Relaxed structures: ScAgSTe

In ScAgSTe, every Sc atom was replaced by Al or Y. Each began in the structure of ScAgSTe, and the atoms and the lattice relaxed within its symmetry.

ScAgSTe (Pmm2), relaxed in r2SCAN (VASP):
{"group": "Pmm2", "cell": {"a": 4.298, "b": 4.842, "c": 4.507}, "sites": [["Ag", "1a", 0, 0, 0.5687], ["S", "1c", 0.5, 0, 0.2678], ["Sc", "1d", 0.5, 0.5, 0.4055], ["Te", "1b", 0, 0.5, 0.8653]]}

ScAgSTe (Pmm2), relaxed in WC (Quantum ESPRESSO):
{"group": "Pmm2", "cell": {"a": 4.196, "b": 4.761, "c": 4.473}, "sites": [["Ag", "1a", 0, 0, 0.565], ["S", "1c", 0.5, 0, 0.2573], ["Sc", "1d", 0.5, 0.5, 0.4087], ["Te", "1b", 0, 0.5, 0.8763]]}

ScAgSTe (Pmm2), relaxed in SCAN (GPAW):
{"group": "Pmm2", "cell": {"a": 4.279, "b": 4.779, "c": 4.552}, "sites": [["Ag", "1a", 0, 0, 0.5697], ["S", "1c", 0.5, 0, 0.2635], ["Sc", "1d", 0.5, 0.5, 0.4131], ["Te", "1b", 0, 0.5, 0.861]]}

ScAgSTe (Pmm2), relaxed in AM05 (SIESTA):
{"group": "Pmm2", "cell": {"a": 4.248, "b": 4.772, "c": 4.465}, "sites": [["Ag", "1a", 0, 0, 0.5613], ["S", "1c", 0.5, 0, 0.2552], ["Sc", "1d", 0.5, 0.5, 0.4142], ["Te", "1b", 0, 0.5, 0.8766]]}

AlAgSTe (Pmm2), unstable to distortion according to a learned potential, relaxed in PBEsol (VASP):
{"group": "Pmm2", "cell": {"a": 3.989, "b": 4.24, "c": 5.571}, "sites": [["Ag", "1a", 0, 0, 0.5022], ["Al", "1d", 0.5, 0.5, 0.4841], ["S", "1b", 0, 0.5, 0.7399], ["Te", "1c", 0.5, 0, 0.1664]]}

AlAgSTe (Pmm2), unstable to distortion according to a learned potential, relaxed in AM05 (SIESTA):
{"group": "Pmm2", "cell": {"a": 3.989, "b": 4.258, "c": 6.144}, "sites": [["Ag", "1a", 0, 0, 0.5035], ["Al", "1d", 0.5, 0.5, 0.4804], ["S", "1b", 0, 0.5, 0.7188], ["Te", "1c", 0.5, 0, 0.19]]}

YAgSTe (Pmm2), relaxed in PBEsol (VASP):
{"group": "Pmm2", "cell": {"a": 4.326, "b": 5.037, "c": 4.503}, "sites": [["Ag", "1a", 0, 0, 0.5654], ["S", "1c", 0.5, 0, 0.2663], ["Te", "1b", 0, 0.5, 0.8745], ["Y", "1d", 0.5, 0.5, 0.4012]]}

YAgSTe (Pmm2), relaxed in WC (Quantum ESPRESSO):
{"group": "Pmm2", "cell": {"a": 4.338, "b": 5.041, "c": 4.506}, "sites": [["Ag", "1a", 0, 0, 0.5646], ["S", "1c", 0.5, 0, 0.2652], ["Te", "1b", 0, 0.5, 0.8756], ["Y", "1d", 0.5, 0.5, 0.4018]]}

YAgSTe (Pmm2), relaxed in SCAN (GPAW):
{"group": "Pmm2", "cell": {"a": 4.408, "b": 5.109, "c": 4.548}, "sites": [["Ag", "1a", 0, 0, 0.5757], ["S", "1c", 0.5, 0, 0.2753], ["Te", "1b", 0, 0.5, 0.8643], ["Y", "1d", 0.5, 0.5, 0.3921]]}

YAgSTe (Pmm2), relaxed in AM05 (SIESTA):
{"group": "Pmm2", "cell": {"a": 4.376, "b": 5.05, "c": 4.499}, "sites": [["Ag", "1a", 0, 0, 0.564], ["S", "1c", 0.5, 0, 0.2622], ["Te", "1b", 0, 0.5, 0.8761], ["Y", "1d", 0.5, 0.5, 0.4049]]}

YAgSTe (Pmm2), held on the lattice of ScAgSTe, relaxed in r2SCAN (VASP):
{"group": "Pmm2", "cell": {"a": 4.299, "b": 4.842, "c": 4.509}, "sites": [["Ag", "1a", 0, 0, 0.5666], ["S", "1c", 0.5, 0, 0.2453], ["Te", "1b", 0, 0.5, 0.8814], ["Y", "1d", 0.5, 0.5, 0.4141]]}

YAgSTe (Pmm2), held on the lattice of ScAgSTe, relaxed in PBEsol (VASP):
{"group": "Pmm2", "cell": {"a": 4.181, "b": 4.757, "c": 4.466}, "sites": [["Ag", "1a", 0, 0, 0.5632], ["S", "1c", 0.5, 0, 0.2343], ["Te", "1b", 0, 0.5, 0.8901], ["Y", "1d", 0.5, 0.5, 0.4197]]}

YAgSTe (Pmm2), held on the lattice of ScAgSTe, relaxed in AM05 (SIESTA):
{"group": "Pmm2", "cell": {"a": 4.248, "b": 4.771, "c": 4.465}, "sites": [["Ag", "1a", 0, 0, 0.5586], ["S", "1c", 0.5, 0, 0.2317], ["Te", "1b", 0, 0.5, 0.8923], ["Y", "1d", 0.5, 0.5, 0.4246]]}
